Relaxed crystal structures

HfHg (P4/nmm), relaxed in r2SCAN:
{"group": "P4/nmm", "origin": 2, "cell": {"a": 3.208, "c": 8.325}, "sites": [["Hf", "2c", 0.25, 0.25, 0.1262], ["Hg", "2c", 0.25, 0.25, 0.6263]]}

TiHg (P4/mmm), no spin, relaxed in r2SCAN:
{"group": "P4/mmm", "cell": {"a": 2.985, "c": 4.108}, "sites": [["Ti", "1a", 0, 0, 0], ["Hg", "1d", 0.5, 0.5, 0.5]]}

HfHg (P4/mmm), relaxed in r2SCAN:
{"group": "P4/mmm", "cell": {"a": 3.112, "c": 4.25}, "sites": [["Hf", "1a", 0, 0, 0], ["Hg", "1d", 0.5, 0.5, 0.5]]}

MnHg (P4/mmm), relaxed in r2SCAN:
{"group": "P4/mmm", "cell": {"a": 3.222, "c": 3.518}, "sites": [["Mn", "1a", 0, 0, 0], ["Hg", "1d", 0.5, 0.5, 0.5]]}

NbHg (P4/nmm), relaxed in r2SCAN:
{"group": "P4/nmm", "origin": 2, "cell": {"a": 2.897, "c": 9.268}, "sites": [["Nb", "2c", 0.25, 0.25, 0.1222], ["Hg", "2c", 0.25, 0.25, 0.6338]]}

TiHg (P4/nmm), no spin, relaxed in r2SCAN:
{"group": "P4/nmm", "origin": 2, "cell": {"a": 2.94, "c": 8.795}, "sites": [["Ti", "2c", 0.25, 0.25, 0.1102], ["Hg", "2c", 0.25, 0.25, 0.6407]]}

HfHg (I41/amd), relaxed in r2SCAN:
{"group": "I4_1/amd", "origin": 1, "cell": {"a": 4.152, "c": 9.801}, "sites": [["Hf", "4a", 0, 0, 0], ["Hg", "4b", 0, 0, 0.5]]}

HfHg (Imma), relaxed in r2SCAN:
{"group": "Imma", "cell": {"a": 5.122, "b": 3.225, "c": 10.206}, "sites": [["Hf", "4e", 0, 0.25, 0.8752], ["Hg", "4e", 0, 0.25, 0.3794]]}

TaHg (Pm-3m), no spin, relaxed in r2SCAN:
{"group": "Pm-3m", "cell": {"a": 3.347}, "sites": [["Ta", "1a", 0, 0, 0], ["Hg", "1b", 0.5, 0.5, 0.5]]}
